Relaxed structures: Fd-3m Gd2Sn2O7(110) on Cmc21 Gd3GaO6(110)

1 cell of Gd2Sn2O7(110) on 2 of Gd3GaO6(110), with [1-10] along [1-10]; the film is strained by +4.5% and −3.2% in the plane and −0.1% along its normal. The learned potential PET-MAD placed the film on the substrate, for up to three pairs of terminations. DFT then relaxed up to 6 Å on each side of the interface, with the rest of the substrate held and the rest of the film rigid, and the same atoms of each slab alone.

The interface (12 Ga, 56 Gd, 142 O and 20 Sn atoms), relaxed in r2SCAN+rVV10:
230
Lattice="0 7.1407 0 -10.8969 0 0 0 0 53.76" pbc="T T F"
O -9.717 6.855 6.871
O -4.268 6.855 6.871
O -9.593 2.862 7.122
O -4.144 2.862 7.122
Gd -10.438 4.82 7.149
Gd -4.989 4.82 7.149
Ga -10.406 1.279 7.602
Ga -4.958 1.279 7.602
O -6.751 1.398 7.921
O -1.303 1.398 7.921
O -6.684 4.799 8.392
O -1.236 4.799 8.392
Gd -7.948 6.745 8.497
Gd -2.499 6.745 8.497
Gd -8.13 3.044 9.027
Gd -2.681 3.044 9.027
O -9.342 4.996 8.956
O -3.894 4.996 8.956
O -9.433 1.11 9.273
O -3.984 1.11 9.273
O -6.743 6.877 10.378
O -1.294 6.877 10.378
Gd -10.889 4.856 10.559
Gd -5.44 4.856 10.559
O -6.676 2.964 10.762
O -1.228 2.964 10.762
O -9.405 3.222 11.049
O -3.957 3.222 11.049
Gd -10.637 1.367 11.16
Gd -5.189 1.367 11.16
O -9.585 6.468 11.77
O -4.137 6.468 11.77
Ga -7.759 6.652 11.908
Ga -2.311 6.652 11.908
O -6.8 5.167 12.518
O -1.352 5.167 12.518
Gd -7.929 3.183 12.639
Gd -2.481 3.183 12.639
O -7.005 0.855 12.979
O -1.556 0.855 12.979
O -9.729 1.53 13.518
O -4.281 1.53 13.518
Gd -10.653 6.341 13.857
Gd -5.205 6.341 13.857
O -9.524 4.358 13.979
O -4.076 4.358 13.979
Ga -10.483 2.873 14.589
Ga -5.035 2.873 14.589
O -6.854 3.081 14.756
O -1.406 3.081 14.756
Gd -7.929 1.04 15.325
Gd -2.481 1.04 15.325
O -6.688 6.309 15.508
O -1.239 6.309 15.508
O -9.412 6.579 15.724
O -3.963 6.579 15.724
Gd -8.181 4.657 16.013
Gd -2.732 4.657 16.013
O -9.524 2.607 16.173
O -4.076 2.607 16.173
O -6.8 1.363 17.286
O -1.352 1.363 17.286
Gd -5.457 6.453 17.446
Gd -0.008 6.453 17.446
O -6.688 4.531 17.735
O -1.239 4.531 17.735
O -9.412 4.802 17.951
O -3.963 4.802 17.951
Gd -10.653 2.929 18.134
Gd -5.205 2.929 18.134
O -9.578 0.888 18.703
O -4.13 0.888 18.703
Ga -7.759 1.097 18.87
Ga -2.311 1.097 18.87
O -6.8 6.752 19.481
O -1.352 6.752 19.481
Gd -7.929 4.769 19.602
Gd -2.481 4.769 19.602
O -7.005 2.44 19.942
O -1.556 2.44 19.942
O -9.729 3.115 20.48
O -4.281 3.115 20.48
Gd -10.653 0.786 20.82
Gd -5.205 0.786 20.82
O -9.524 5.944 20.941
O -4.076 5.944 20.941
Ga -10.497 4.468 21.49
Ga -5.033 4.46 21.548
O -6.844 4.658 21.713
O -1.409 4.659 21.754
Gd -7.906 2.616 22.316
Gd -2.509 2.605 22.309
O -1.249 0.749 22.449
O -6.671 0.751 22.474
O -9.397 0.999 22.668
O -3.984 0.998 22.749
O -9.507 4.207 23.039
Gd -8.145 6.237 22.963
Gd -2.777 6.246 22.986
O -4.096 4.22 23.136
O -1.357 2.841 24.278
O -6.776 2.877 24.271
Gd -10.827 0.932 24.386
Gd -5.499 0.907 24.533
O -6.674 6.129 24.648
O -1.234 6.184 24.639
Gd -10.67 4.414 24.89
O -9.418 6.319 24.951
Gd -5.333 4.391 25.096
O -4.001 6.317 25.136
O -9.536 2.56 25.445
O -4.005 2.537 25.74
Ga -2.224 2.687 25.941
Ga -7.789 2.699 25.959
O -6.973 1.129 26.43
Gd -2.347 6.361 26.464
O -1.184 1.17 26.554
Gd -7.977 6.341 26.565
O -7.136 4.271 26.675
O -1.489 4.271 26.66
O -9.818 6.456 28.132
Sn -0.199 0.956 28.444
O -9.928 2.631 28.406
Gd -0.569 4.325 28.707
O -1.706 6.566 28.767
O -1.65 2.321 29.041
O -2.874 4.473 29.679
O -4.074 0.885 30.144
Gd -8.633 2.741 30.299
O -7.16 4.514 30.281
Sn -3.059 6.331 30.337
O -10.437 0.815 30.376
O -7.42 0.91 30.398
Sn -3.103 2.613 30.368
O -10.165 4.513 30.495
Gd -8.695 6.27 30.462
O -4.573 2.948 31.734
O -4.537 5.985 31.74
O -1.801 2.536 31.924
O -1.764 6.422 31.864
Gd -5.949 0.911 32.007
Sn -5.963 4.485 31.983
Sn -0.438 0.916 32.174
Gd -0.258 4.468 32.413
O -9.959 2.404 32.502
O -7.211 2.956 32.49
O -7.234 6.008 32.487
O -9.965 6.558 32.551
O -4.959 4.477 33.929
O -7.624 0.905 34.031
O -4.556 0.904 33.959
O -1.39 0.895 33.977
Sn -8.56 2.671 34.006
Gd -3.215 2.703 34.015
O -9.507 4.472 34.041
Gd -3.237 6.231 34.001
Sn -8.563 6.278 34.031
O -1.816 4.48 34.067
O -9.948 2.412 35.545
O -7.243 2.962 35.544
O -7.234 5.988 35.545
O -9.958 6.523 35.546
Gd -5.872 0.903 35.836
Sn -0.424 0.9 35.834
Sn -5.871 4.472 35.835
Gd -0.424 4.471 35.833
O -1.786 2.418 36.124
O -4.51 2.954 36.126
O -4.5 5.982 36.125
O -1.794 6.53 36.123
O -10.373 0.909 37.677
O -7.22 0.9 37.676
O -4.113 0.899 37.675
Gd -8.598 2.685 37.677
Sn -3.147 2.685 37.678
O -9.975 4.472 37.678
O -6.821 4.46 37.677
O -2.187 4.473 37.679
Gd -8.597 6.254 37.677
Sn -3.148 6.257 37.677
O -1.785 2.418 39.231
O -4.509 2.952 39.231
O -4.5 5.982 39.231
O -1.795 6.532 39.229
Gd -5.873 0.901 39.518
Sn -0.423 0.901 39.52
Sn -5.872 4.47 39.519
Gd -0.424 4.474 39.521
O -9.949 2.412 39.81
O -7.242 2.96 39.809
O -7.234 5.988 39.809
O -9.958 6.525 39.811
O -7.636 0.902 41.364
O -4.527 0.901 41.363
O -1.372 0.889 41.362
Sn -8.596 2.686 41.362
Gd -3.148 2.684 41.362
O -9.562 4.469 41.361
O -4.924 4.479 41.362
O -1.771 4.47 41.362
Sn -8.596 6.255 41.363
Gd -3.15 6.255 41.362
O -9.988 2.424 42.842
O -9.986 6.516 42.84
O -7.222 2.957 42.869
O -7.223 5.986 42.869
Gd -0.277 4.471 42.997
Sn -0.43 0.899 43.162
Gd -5.975 0.903 43.307
Sn -5.94 4.472 43.36
O -1.781 2.489 43.467
O -1.779 6.45 43.473
O -4.543 2.956 43.636
O -4.542 5.987 43.64
O -10.328 0.897 44.894
O -7.435 0.901 44.895
O -10.191 4.47 44.91
Sn -3.061 2.599 45.045
Gd -8.643 2.703 45
Gd -8.646 6.242 44.999
Sn -3.061 6.345 45.05
O -7.191 4.471 45.078
O -4.082 0.902 45.224
O -2.681 4.471 45.583
O -1.657 2.345 46.512
O -1.66 6.594 46.521
Sn -0.194 0.9 46.73
Gd -0.44 4.472 46.687
O -9.971 2.589 47.02
O -9.972 6.352 47.018

The strained slab of Fd-3m Gd2Sn2O7(110) alone (20 Gd, 70 O and 20 Sn atoms), relaxed in r2SCAN+rVV10:
110
Lattice="0 7.1407 0 -10.8969 0 0 0 0 32" pbc="T T F"
O -10.011 2.562 6.632
O -10.011 6.353 6.632
Sn -0.237 0.887 6.926
Gd -0.521 4.457 6.931
O -1.704 2.322 7.139
O -1.705 6.592 7.139
O -2.722 4.458 8.044
O -4.088 0.888 8.477
Sn -3.068 2.591 8.622
Gd -8.7 2.686 8.642
O -7.222 4.457 8.574
Gd -8.7 6.228 8.643
Sn -3.069 6.325 8.623
O -7.456 0.886 8.696
O -10.265 4.457 8.732
O -10.407 0.886 8.772
O -4.563 2.956 9.998
O -4.566 5.958 9.995
O -1.798 2.487 10.191
O -1.797 6.429 10.191
Gd -5.953 0.886 10.283
Sn -5.98 4.457 10.267
Sn -0.451 0.887 10.535
Gd -0.29 4.458 10.702
O -9.984 2.402 10.837
O -7.227 2.927 10.783
O -7.227 5.986 10.784
O -9.983 6.514 10.84
O -4.967 4.457 12.225
O -7.643 0.887 12.337
O -4.573 0.887 12.25
O -1.42 0.887 12.304
Sn -8.57 2.658 12.316
Gd -3.249 2.698 12.3
O -9.52 4.458 12.343
Gd -3.244 6.221 12.306
Sn -8.569 6.257 12.319
O -1.826 4.458 12.36
O -9.959 2.398 13.849
O -7.254 2.948 13.848
O -7.244 5.974 13.85
O -9.968 6.509 13.85
Gd -5.882 0.89 14.14
Sn -0.434 0.886 14.138
Sn -5.882 4.458 14.139
Gd -0.435 4.457 14.137
O -1.796 2.404 14.428
O -4.52 2.941 14.43
O -4.511 5.969 14.429
O -1.804 6.516 14.427
O -10.383 0.895 15.981
O -7.23 0.886 15.98
O -4.124 0.885 15.979
Gd -8.609 2.671 15.981
Sn -3.157 2.671 15.982
O -6.831 4.446 15.981
O -9.985 4.458 15.982
O -2.197 4.459 15.983
Gd -8.607 6.24 15.981
Sn -3.158 6.243 15.981
O -1.795 2.404 17.535
O -4.52 2.939 17.535
O -4.51 5.968 17.535
O -1.805 6.518 17.533
Gd -5.883 0.887 17.823
Sn -0.433 0.888 17.824
Sn -5.882 4.456 17.823
Gd -0.434 4.46 17.825
O -9.959 2.398 18.114
O -7.253 2.946 18.113
O -7.244 5.974 18.113
O -9.969 6.511 18.115
O -7.646 0.888 19.668
O -4.537 0.887 19.667
O -1.382 0.875 19.666
Sn -8.607 2.672 19.666
Gd -3.159 2.67 19.666
O -9.572 4.455 19.665
O -4.934 4.465 19.666
O -1.782 4.456 19.666
Sn -8.606 6.241 19.667
Gd -3.16 6.241 19.666
O -9.998 2.41 21.146
O -9.996 6.502 21.144
O -7.232 2.943 21.173
O -7.233 5.972 21.173
Gd -0.287 4.457 21.301
Sn -0.44 0.885 21.465
Gd -5.985 0.889 21.611
Sn -5.95 4.458 21.664
O -1.791 2.475 21.771
O -1.79 6.436 21.777
O -4.553 2.942 21.939
O -4.552 5.973 21.944
O -10.339 0.883 23.198
O -7.445 0.887 23.199
O -10.201 4.456 23.214
Sn -3.071 2.585 23.349
Gd -8.653 2.689 23.304
Gd -8.656 6.229 23.303
O -7.201 4.457 23.382
Sn -3.071 6.331 23.354
O -4.093 0.888 23.528
O -2.692 4.457 23.887
O -1.667 2.331 24.816
O -1.67 6.58 24.825
Sn -0.204 0.886 25.034
Gd -0.451 4.458 24.991
O -9.981 2.575 25.324
O -9.982 6.338 25.322
